Relaxed structures from a DFT study of Sb on Ga's site at the coherent twin boundary on (111) in GaAs (F-43m); a rotation twin

They can include metastable forms, forms that only their symmetry keeps from distorting, and reference structures, such as a clean host or a free molecule. Many lattices were held, and may come from another functional. Learned potentials proposed many of the starting structures, and made any amorphous part.

A periodic cell with the fault and a point defect at one site (120 As, 119 Ga and 1 Sb atoms), relaxed in r2SCAN:
240
Lattice="12.0318 -6.9465 0 0 13.8931 0 0 0 32.7749" pbc="T T T"
Ga 6.017 -3.473 0.008
Ga 8.021 0 0.002
Ga 6.017 3.474 0.008
Ga 0 6.947 0.008
Ga 4.011 6.947 0.002
Ga 10.009 -3.381 0.056
Ga 4.1 -0.029 0.056
Ga 9.958 3.412 0.056
Ga 2.024 3.565 0.056
Ga 7.933 6.918 0.057
Ga 2.076 10.359 0.056
As 0.001 0 2.186
As 6.013 -3.472 2.459
As 10.043 -3.477 2.489
As 4.001 -0.011 2.489
As 8.022 0 2.457
As 1.991 3.47 2.489
As 6.02 3.475 2.459
As 10.023 3.489 2.489
As 0 6.943 2.459
As 4.011 6.947 2.457
As 8.032 6.935 2.489
As 2.011 10.435 2.489
Ga 1.907 -1.1 3.238
Ga 0.001 2.201 3.238
Ga 10.127 5.847 3.239
Ga 8.02 -4.629 3.268
Ga 6.017 -1.157 3.284
Ga 10.027 -1.158 3.284
Ga 4.014 2.317 3.267
Ga 8.023 2.316 3.284
Ga 2.007 5.789 3.284
Ga 6.017 5.79 3.284
Ga 0.001 9.26 3.268
Ga 4.011 9.262 3.284
As 8.026 -4.634 5.723
As 1.999 -1.154 5.703
As 6.019 -1.16 5.732
As 10.027 -1.155 5.733
As 0.001 2.307 5.703
As 4.007 2.313 5.723
As 8.019 2.314 5.733
As 2.006 5.792 5.733
As 6.014 5.786 5.733
As 10.034 5.792 5.703
As 0.001 9.266 5.724
As 4.014 9.26 5.733
Ga 10.036 -5.794 6.542
Ga 4.001 -2.31 6.536
Ga 1.998 1.153 6.542
Ga 6.012 1.158 6.55
Ga 0.001 4.619 6.536
Ga 4.01 4.626 6.55
Ga 8.033 4.637 6.536
Ga 0.001 11.588 6.542
Ga 8.024 -2.32 6.55
Ga 10.03 1.161 6.55
Ga 2.003 8.108 6.55
Ga 6.022 8.105 6.55
As 10.027 -5.789 9.012
As 4.008 -2.314 9.008
As 8.022 -2.317 9.017
As 2.005 1.157 9.012
As 6.015 1.158 9.017
As 10.028 1.158 9.017
As 0 4.627 9.008
As 4.011 4.629 9.017
As 8.024 4.632 9.008
As 2.005 8.104 9.017
As 6.017 8.104 9.017
As 0 11.577 9.012
Ga 8.023 -4.633 9.834
Ga 2.004 -1.158 9.831
Ga 6.014 -1.159 9.831
Ga 10.029 -1.16 9.831
Ga 0 2.314 9.831
Ga 4.008 2.313 9.834
Ga 8.021 2.317 9.831
Ga 2.003 5.787 9.831
Ga 6.018 5.787 9.831
Ga 10.028 5.789 9.831
Ga 0 9.264 9.834
Ga 4.01 9.264 9.831
As 8.022 -4.632 12.287
As 2.005 -1.158 12.285
As 6.015 -1.158 12.285
As 10.028 -1.159 12.285
As 0 2.315 12.285
As 4.01 2.315 12.287
As 8.022 2.316 12.285
As 2.005 5.788 12.285
As 6.017 5.788 12.285
As 10.027 5.789 12.285
As 0.001 9.262 12.287
As 4.011 9.263 12.285
Ga 6.016 -3.474 13.101
Ga 10.027 -3.474 13.101
Ga 0 0 13.102
Ga 4.01 -0.001 13.101
Ga 8.021 -0.001 13.099
Ga 2.005 3.472 13.101
Ga 6.016 3.473 13.101
Ga 10.027 3.474 13.101
Ga 0 6.946 13.101
Ga 4.011 6.946 13.099
Ga 8.022 6.946 13.101
Ga 2.006 10.42 13.102
As 6.015 -3.473 15.556
As 10.027 -3.474 15.557
As 0 -0.001 15.557
As 4.01 -0.001 15.557
As 8.021 -0.001 15.555
As 2.005 3.473 15.557
As 6.017 3.473 15.556
As 10.027 3.473 15.557
As 0 6.945 15.556
As 4.011 6.946 15.555
As 8.022 6.946 15.557
As 2.005 10.42 15.557
Ga 10.026 -5.789 16.374
Ga 4.01 -2.316 16.374
Ga 8.02 -2.317 16.371
Ga 2.005 1.157 16.374
Ga 6.016 1.158 16.371
Ga 10.027 1.157 16.371
Ga 0 4.63 16.374
Ga 4.011 4.63 16.371
Ga 8.022 4.631 16.374
Ga 2.005 8.103 16.371
Ga 6.016 8.104 16.371
Ga 0 11.577 16.374
As 10.025 -5.789 18.83
As 4.009 -2.315 18.83
As 8.019 -2.317 18.827
As 2.005 1.158 18.83
As 6.015 1.159 18.826
As 10.027 1.157 18.826
As -0.001 4.629 18.83
As 4.011 4.63 18.826
As 8.022 4.631 18.83
As 2.003 8.103 18.827
As 6.015 8.105 18.826
As -0.001 11.577 18.83
Ga 8.02 -4.631 19.647
Ga 2.003 -1.157 19.647
Ga 6.015 -1.156 19.642
Ga 10.024 -1.159 19.641
Ga -0.001 2.314 19.647
Ga 4.01 2.315 19.646
Ga 8.022 2.314 19.641
Ga 2.006 5.787 19.641
Ga 6.015 5.79 19.641
Ga 10.027 5.789 19.647
Ga -0.001 9.261 19.647
Ga 4.008 9.261 19.641
As 8.019 -4.63 22.102
As 2.003 -1.156 22.102
As 6.015 -1.154 22.095
As 10.023 -1.16 22.095
As 0 2.313 22.102
As 4.012 2.316 22.101
As 8.024 2.314 22.095
As 2.008 5.787 22.095
As 6.016 5.792 22.095
As 10.028 5.79 22.102
As -0.001 9.26 22.102
As 4.007 9.261 22.095
Ga 6.008 -3.469 22.91
Ga 10.027 -3.474 22.922
Ga -0.001 0 22.933
Ga 4.009 -0.001 22.922
Ga 8.021 0 22.922
Ga 2.003 3.473 22.922
Ga 6.022 3.477 22.91
Ga 10.025 3.474 22.922
Ga -0.001 6.938 22.91
Ga 4.01 6.946 22.922
Ga 8.021 6.945 22.922
Ga 2.005 10.421 22.922
As 5.999 -3.463 25.376
As 10.026 -3.475 25.392
As 0 0.001 25.405
As 4.01 0.002 25.392
As 8.022 0.001 25.393
As 2.007 3.472 25.392
As 6.033 3.483 25.375
As 10.029 3.474 25.392
As 0 6.928 25.376
As 4.011 6.947 25.393
As 8.023 6.949 25.392
As 2.003 10.421 25.392
Ga 8.001 -4.618 26.179
Ga 2.008 -1.158 26.224
Ga 6.015 -1.153 26.212
Ga 10.025 -1.161 26.212
Ga 0.001 2.319 26.224
Ga 4.031 2.328 26.179
Ga 8.026 2.317 26.212
Ga 2.008 5.786 26.212
Ga 6.019 5.793 26.212
Ga 10.025 5.789 26.225
Ga 0 9.239 26.179
Ga 4.007 9.263 26.212
As 7.969 -4.6 28.622
As 4.062 2.346 28.622
As 0 9.203 28.621
As 2.004 -1.157 28.685
As 6.011 -1.15 28.67
As 10.023 -1.165 28.67
As 0 2.315 28.685
As 8.03 2.317 28.669
As 2.009 5.782 28.67
As 6.021 5.796 28.669
As 10.028 5.79 28.685
As 4.002 9.263 28.67
Ga 0.001 11.496 29.45
Ga 9.956 -5.747 29.45
Ga 4.011 -2.315 29.487
Ga 8.013 -2.306 29.487
Ga 10.024 1.147 29.487
Ga 2.076 1.199 29.45
Ga 6.028 1.163 29.487
Ga 0 4.632 29.487
Ga 4.02 4.64 29.487
Ga 8.022 4.632 29.487
Ga 2.008 8.093 29.487
Ga 6.004 8.109 29.487
Sb 0.001 0.001 31.607
As 9.785 -5.649 31.934
As 4.016 -2.318 31.949
As 8.001 -2.298 31.946
As 10.022 1.132 31.946
As 6.042 1.167 31.946
As 2.248 1.298 31.934
As 0.001 4.637 31.949
As 4.032 4.649 31.946
As 8.017 4.629 31.949
As 2.01 8.078 31.946
As 5.991 8.113 31.946
As 0.001 11.299 31.934

A periodic cell with the fault and a point defect at one site (120 As, 119 Ga and 1 Sb atoms), relaxed in r2SCAN:
240
Lattice="12.0318 -6.9465 0 0 13.8931 0 0 0 32.7749" pbc="T T T"
Sb 11.111 6.416 0.36
As 6.03 -3.461 2.439
As 10.037 -3.459 2.446
As 4.05 0.02 2.417
As 8.038 0.013 2.439
As 2.041 3.499 2.417
As 6.033 3.484 2.434
As 10.05 3.489 2.432
As 0.017 6.954 2.439
As 4.029 6.955 2.439
As 8.046 6.961 2.432
As 2.022 10.423 2.445
As 0.087 0.051 2.712
Ga 8.028 -4.624 3.263
Ga 2.121 -1.173 3.308
Ga 6.037 -1.143 3.256
Ga 10.041 -1.141 3.262
Ga 4.027 2.326 3.263
Ga 8.04 2.331 3.257
Ga 0.044 2.425 3.308
Ga 2.028 5.801 3.256
Ga 6.038 5.798 3.257
Ga 10.033 5.793 3.344
Ga 0.008 9.266 3.263
Ga 4.032 9.268 3.262
As 8.033 -4.622 5.718
As 6.027 -1.153 5.714
As 10.038 -1.146 5.718
As 4.026 2.325 5.717
As 8.031 2.324 5.715
As 2.015 5.796 5.714
As 6.027 5.794 5.715
As 0.013 9.268 5.718
As 4.026 9.267 5.717
As 2.033 -1.161 5.752
As 0.011 2.342 5.752
As 10.017 5.784 5.783
Ga 8.033 -2.305 6.54
Ga 2.024 1.169 6.546
Ga 6.029 1.162 6.54
Ga 10.036 1.168 6.542
Ga 4.02 4.641 6.54
Ga 2.02 8.11 6.54
Ga 6.029 8.108 6.542
Ga 10.033 -5.776 6.555
Ga 4.037 -2.318 6.564
Ga 8.011 4.626 6.573
Ga 0.011 4.656 6.564
Ga 0.014 11.578 6.555
As 10.036 -5.781 9.02
As 4.027 -2.314 9.026
As 8.032 -2.31 9.01
As 2.015 1.163 9.014
As 6.025 1.161 9.01
As 10.035 1.165 9.011
As 0.009 4.644 9.026
As 4.018 4.637 9.01
As 8.022 4.631 9.033
As 2.016 8.11 9.01
As 6.027 8.108 9.011
As 0.012 11.581 9.02
Ga 8.028 -4.624 9.834
Ga 2.017 -1.153 9.835
Ga 6.03 -1.152 9.836
Ga 10.032 -1.148 9.836
Ga 0.01 2.323 9.835
Ga 4.021 2.321 9.83
Ga 8.027 2.314 9.839
Ga 2.017 5.798 9.836
Ga 6.018 5.795 9.839
Ga 10.034 5.793 9.833
Ga 0.01 9.264 9.834
Ga 4.022 9.262 9.836
As 8.026 -4.628 12.285
As 2.012 -1.155 12.286
As 6.024 -1.155 12.288
As 10.031 -1.154 12.287
As 0.007 2.319 12.286
As 4.017 2.319 12.283
As 8.027 2.315 12.29
As 2.013 5.793 12.288
As 6.02 5.793 12.29
As 10.032 5.791 12.286
As 0.006 9.264 12.285
As 4.017 9.262 12.287
Ga 6.021 -3.471 13.103
Ga 10.032 -3.471 13.101
Ga 0.006 0.002 13.102
Ga 4.017 0.003 13.101
Ga 8.027 0.001 13.108
Ga 2.012 3.476 13.101
Ga 6.021 3.475 13.102
Ga 10.032 3.475 13.101
Ga 0.005 6.948 13.103
Ga 4.015 6.949 13.108
Ga 8.026 6.949 13.102
Ga 2.011 10.422 13.101
As 6.019 -3.473 15.556
As 10.03 -3.473 15.555
As 0.004 0.001 15.556
As 4.014 0.001 15.555
As 8.025 0 15.56
As 2.009 3.474 15.555
As 6.02 3.474 15.555
As 10.03 3.474 15.555
As 0.003 6.947 15.556
As 4.014 6.948 15.56
As 8.025 6.947 15.556
As 2.009 10.421 15.554
Ga 10.03 -5.788 16.372
Ga 4.014 -2.315 16.372
Ga 8.024 -2.316 16.372
Ga 2.009 1.158 16.372
Ga 6.019 1.159 16.372
Ga 10.03 1.159 16.374
Ga 0.003 4.631 16.372
Ga 4.014 4.631 16.372
Ga 8.024 4.632 16.372
Ga 2.007 8.106 16.372
Ga 6.019 8.105 16.374
Ga 0.003 11.578 16.372
As 10.029 -5.789 18.826
As 4.012 -2.315 18.825
As 8.023 -2.317 18.825
As 2.008 1.158 18.826
As 6.018 1.158 18.825
As 10.028 1.158 18.827
As 0.002 4.631 18.825
As 4.013 4.63 18.825
As 8.023 4.631 18.826
As 2.006 8.105 18.825
As 6.018 8.103 18.827
As 0.002 11.578 18.826
Ga 8.022 -4.632 19.643
Ga 2.007 -1.158 19.642
Ga 6.018 -1.157 19.639
Ga 10.027 -1.159 19.64
Ga 0.002 2.315 19.642
Ga 4.013 2.316 19.642
Ga 8.021 2.316 19.644
Ga 2.008 5.788 19.639
Ga 6.017 5.787 19.643
Ga 10.028 5.789 19.642
Ga 0.001 9.262 19.643
Ga 4.011 9.261 19.64
As 2.006 -1.157 22.095
As 6.017 -1.155 22.09
As 10.025 -1.16 22.092
As 0.001 2.315 22.095
As 4.012 2.316 22.093
As 8.019 2.315 22.096
As 2.008 5.788 22.09
As 6.015 5.786 22.096
As 10.027 5.789 22.095
As -0.001 9.26 22.095
As 4.008 9.261 22.092
As 8.02 9.261 22.095
Ga 6.011 -3.471 22.908
Ga 10.026 -3.475 22.916
Ga 0 0 22.917
Ga 4.012 0.001 22.915
Ga 8.021 -0.001 22.918
Ga 2.008 3.473 22.915
Ga 6.014 3.471 22.925
Ga 10.024 3.472 22.916
Ga 0 6.94 22.908
Ga 4.011 6.946 22.918
Ga 8.019 6.944 22.916
Ga 2.004 10.42 22.916
As 6.003 -3.465 25.373
As 10.026 -3.479 25.383
As 0.003 0.002 25.384
As 4.015 0.004 25.381
As 8.021 0 25.386
As 2.011 3.475 25.381
As 6.009 3.47 25.394
As 10.023 3.472 25.383
As 0.001 6.932 25.373
As 4.01 6.947 25.386
As 8.018 6.945 25.383
As 2 10.422 25.383
Ga 2.013 -1.151 26.2
Ga 6.015 -1.155 26.208
Ga 10.025 -1.164 26.198
Ga 0.009 2.319 26.201
Ga 4.004 2.312 26.224
Ga 8.019 2.316 26.207
Ga 12.029 2.298 26.181
Ga 2.007 5.787 26.208
Ga 6.015 5.787 26.207
Ga 10.028 5.789 26.196
Ga 4.004 9.264 26.198
Ga 8.004 9.268 26.181
As 2.026 -1.129 28.649
As 0.035 2.32 28.649
As 12.026 2.287 28.629
As 7.993 9.273 28.629
As 6.01 -1.152 28.661
As 10.024 -1.164 28.651
As 3.99 2.304 28.677
As 8.016 2.315 28.66
As 2.007 5.782 28.661
As 6.012 5.786 28.661
As 10.023 5.788 28.651
As 4.003 9.265 28.651
Ga 10.03 -5.757 29.365
Ga 0.029 11.566 29.365
Ga 8.015 -2.31 29.471
Ga 12.027 -2.316 29.479
Ga 10.016 1.147 29.47
Ga 6.006 1.166 29.486
Ga 4.012 4.619 29.486
Ga 8.016 4.629 29.48
Ga 2.006 8.098 29.471
Ga 6.001 8.102 29.47
Ga 4.007 11.575 29.478
Ga 2.003 1.157 29.597
As 9.853 -5.603 31.803
As 0.073 11.337 31.803
As 4.036 -2.278 31.935
As 7.998 -2.307 31.932
As 9.992 1.087 31.925
As 5.981 1.166 31.939
As 0.044 4.636 31.935
As 3.999 4.598 31.939
As 8.038 4.642 31.934
As 2 8.082 31.932
As 5.936 8.111 31.925
As 1.78 1.029 32.027
Ga 3.912 0.066 32.719
Ga 2.012 3.357 32.719
Ga 10.022 3.389 32.729
Ga 6.024 3.479 32.746
Ga 7.945 6.986 32.729
Ga 10.041 -3.361 32.766
Ga 7.967 -0.007 32.756
Ga 12.028 -0.006 32.757
Ga 3.977 6.905 32.756
Ga 2.109 10.378 32.766
Ga 6.008 10.421 32.757

A periodic cell with the fault and a point defect at one site (120 As, 119 Ga and 1 Sb atoms), relaxed in r2SCAN:
240
Lattice="12.0318 -6.9465 0 0 13.8931 0 0 0 32.7749" pbc="T T T"
Sb 12.021 6.949 0.007
As 6.017 -3.473 2.444
As 10.028 -3.476 2.444
As 4.014 0 2.447
As 8.024 -0.001 2.448
As 2.009 3.472 2.445
As 6.021 3.473 2.444
As 10.031 3.472 2.445
As 0.003 6.943 2.444
As 4.014 6.945 2.447
As 8.025 6.947 2.444
As 2.008 10.417 2.446
As 0.007 -0.002 2.767
Ga 8.021 -4.63 3.267
Ga 2.052 -1.183 3.334
Ga 6.021 -1.159 3.269
Ga 10.03 -1.158 3.267
Ga 4.017 2.317 3.267
Ga 8.024 2.314 3.268
Ga 0.004 2.361 3.332
Ga 2.01 5.789 3.268
Ga 6.019 5.788 3.267
Ga 9.992 5.766 3.332
Ga 0.003 9.257 3.267
Ga 4.015 9.259 3.268
As 8.025 -4.632 5.721
As 6.022 -1.163 5.724
As 10.033 -1.156 5.723
As 4.015 2.314 5.721
As 8.021 2.314 5.723
As 2.007 5.791 5.723
As 6.019 5.783 5.722
As 0.004 9.26 5.721
As 4.019 9.261 5.723
As 2.038 -1.176 5.771
As 0.004 2.345 5.77
As 10.004 5.772 5.769
Ga 8.029 -2.315 6.544
Ga 6.021 1.153 6.544
Ga 10.027 1.158 6.544
Ga 4.012 4.632 6.544
Ga 2.014 8.105 6.545
Ga 6.02 8.098 6.544
Ga 10.029 -5.789 6.55
Ga 4.037 -2.33 6.582
Ga 2.012 1.157 6.551
Ga 8.006 4.618 6.58
Ga 0.004 4.653 6.581
Ga 0.005 11.574 6.551
As 10.03 -5.79 9.018
As 4.026 -2.324 9.041
As 8.029 -2.317 9.014
As 2.01 1.156 9.018
As 6.019 1.153 9.014
As 10.029 1.158 9.014
As 0.004 4.642 9.04
As 4.012 4.629 9.013
As 8.014 4.623 9.04
As 2.012 8.105 9.014
As 6.021 8.1 9.014
As 0.004 11.575 9.018
Ga 8.024 -4.633 9.834
Ga 2.012 -1.161 9.835
Ga 6.028 -1.159 9.842
Ga 10.026 -1.153 9.842
Ga 0.004 2.316 9.834
Ga 4.015 2.313 9.834
Ga 8.022 2.306 9.842
Ga 2.014 5.793 9.842
Ga 6.012 5.787 9.842
Ga 10.028 5.785 9.835
Ga 0.004 9.259 9.834
Ga 4.018 9.253 9.843
As 8.024 -4.632 12.285
As 2.009 -1.159 12.287
As 6.023 -1.158 12.292
As 10.027 -1.157 12.292
As 0.003 2.314 12.286
As 4.015 2.314 12.285
As 8.025 2.31 12.292
As 2.012 5.789 12.292
As 6.016 5.789 12.292
As 10.03 5.787 12.286
As 0.004 9.26 12.285
As 4.015 9.257 12.292
Ga 6.019 -3.475 13.102
Ga 10.029 -3.475 13.1
Ga 0.003 -0.002 13.102
Ga 4.014 -0.002 13.101
Ga 8.025 -0.002 13.112
Ga 2.009 3.471 13.1
Ga 6.019 3.472 13.102
Ga 10.03 3.471 13.101
Ga 0.003 6.945 13.102
Ga 4.014 6.945 13.112
Ga 8.024 6.945 13.1
Ga 2.009 10.418 13.101
As 6.018 -3.474 15.555
As 10.029 -3.475 15.554
As 0.003 -0.001 15.556
As 4.013 -0.001 15.554
As 8.024 -0.001 15.562
As 2.008 3.471 15.554
As 6.02 3.472 15.555
As 10.03 3.472 15.554
As 0.003 6.945 15.555
As 4.013 6.945 15.562
As 8.024 6.945 15.554
As 2.008 10.419 15.554
Ga 10.029 -5.79 16.37
Ga 4.012 -2.317 16.37
Ga 8.023 -2.319 16.371
Ga 2.008 1.156 16.37
Ga 6.017 1.157 16.371
Ga 10.031 1.157 16.37
Ga 0.003 4.629 16.37
Ga 4.014 4.628 16.37
Ga 8.024 4.63 16.37
Ga 2.006 8.104 16.371
Ga 6.02 8.104 16.371
Ga 0.002 11.576 16.37
As 10.028 -5.789 18.824
As 4.012 -2.316 18.824
As 8.023 -2.318 18.823
As 2.008 1.157 18.824
As 6.018 1.158 18.823
As 10.031 1.157 18.823
As 0.003 4.63 18.823
As 4.014 4.628 18.822
As 8.024 4.63 18.823
As 2.006 8.103 18.823
As 6.019 8.105 18.823
As 0.002 11.576 18.824
Ga 8.023 -4.632 19.641
Ga 2.006 -1.158 19.639
Ga 6.018 -1.157 19.635
Ga 10.027 -1.16 19.635
Ga 0.002 2.314 19.638
Ga 4.012 2.314 19.641
Ga 8.025 2.313 19.635
Ga 2.009 5.787 19.635
Ga 6.018 5.789 19.635
Ga 10.029 5.788 19.639
Ga 0.002 9.261 19.641
Ga 4.011 9.26 19.635
As 8.02 -4.63 22.093
As 2.006 -1.158 22.091
As 6.017 -1.154 22.085
As 10.024 -1.159 22.085
As 0.001 2.314 22.091
As 4.014 2.316 22.092
As 8.025 2.313 22.086
As 2.01 5.787 22.086
As 6.017 5.791 22.086
As 10.028 5.789 22.091
As 0.001 9.259 22.093
As 4.008 9.259 22.085
Ga 6.008 -3.47 22.9
Ga 10.027 -3.473 22.911
Ga 0.001 -0.001 22.914
Ga 4.012 -0.001 22.911
Ga 8.022 -0.001 22.913
Ga 2.006 3.473 22.911
Ga 6.024 3.476 22.902
Ga 10.026 3.472 22.911
Ga 0.001 6.937 22.901
Ga 4.011 6.946 22.913
Ga 8.021 6.945 22.911
Ga 2.007 10.419 22.911
As 5.998 -3.463 25.362
As 10.024 -3.474 25.377
As 0 0 25.383
As 4.011 0.003 25.377
As 8.021 0 25.383
As 2.008 3.473 25.377
As 6.032 3.482 25.365
As 10.028 3.471 25.377
As 0 6.928 25.365
As 4.011 6.947 25.382
As 8.02 6.949 25.377
As 2.003 10.418 25.377
Ga 8 -4.618 26.169
Ga 2.008 -1.159 26.196
Ga 6.013 -1.155 26.199
Ga 10.026 -1.161 26.2
Ga 0 2.318 26.196
Ga 4.03 2.327 26.173
Ga 8.025 2.316 26.2
Ga 2.007 5.785 26.2
Ga 6.019 5.791 26.2
Ga 10.024 5.788 26.196
Ga 0 9.239 26.172
Ga 4.007 9.263 26.199
As 7.989 -4.614 28.612
As 4.035 2.331 28.617
As 12.03 2.283 28.616
As 12.03 -4.626 28.651
As 2.009 -1.161 28.652
As 6.013 -1.154 28.656
As 10.023 -1.161 28.656
As 8.023 2.315 28.656
As 2.006 5.786 28.656
As 6.016 5.792 28.656
As 10.021 5.786 28.652
As 4.006 9.262 28.655
Ga 9.99 -5.768 29.401
Ga 2.035 1.175 29.409
Ga 0 11.54 29.408
Ga 4.013 -2.318 29.477
Ga 8.016 -2.314 29.475
Ga 6.017 1.16 29.476
Ga 10.026 1.154 29.476
Ga -0.001 4.635 29.477
Ga 4.013 4.633 29.475
Ga 8.017 4.629 29.477
Ga 2.004 8.101 29.475
Ga 6.012 8.107 29.475
As 9.798 -5.655 31.822
As 2.218 1.278 31.836
As 0.004 11.328 31.833
As 4.01 -2.316 31.936
As 7.995 -2.29 31.934
As 10.019 1.126 31.935
As 6.045 1.169 31.934
As 0 4.629 31.936
As 8.023 4.632 31.936
As 4.034 4.651 31.934
As 2.011 8.071 31.934
As 5.981 8.114 31.934
Ga 6.015 -3.473 32.762
Ga 9.996 -3.417 32.759
Ga 4.071 -0.004 32.763
Ga 8.019 0.002 32.763
Ga 9.996 3.423 32.761
Ga 2.033 3.524 32.761
Ga 6.019 3.475 32.762
Ga 0 6.944 32.762
Ga 4.008 6.945 32.762
Ga 7.958 6.945 32.759
Ga 2.04 10.367 32.762
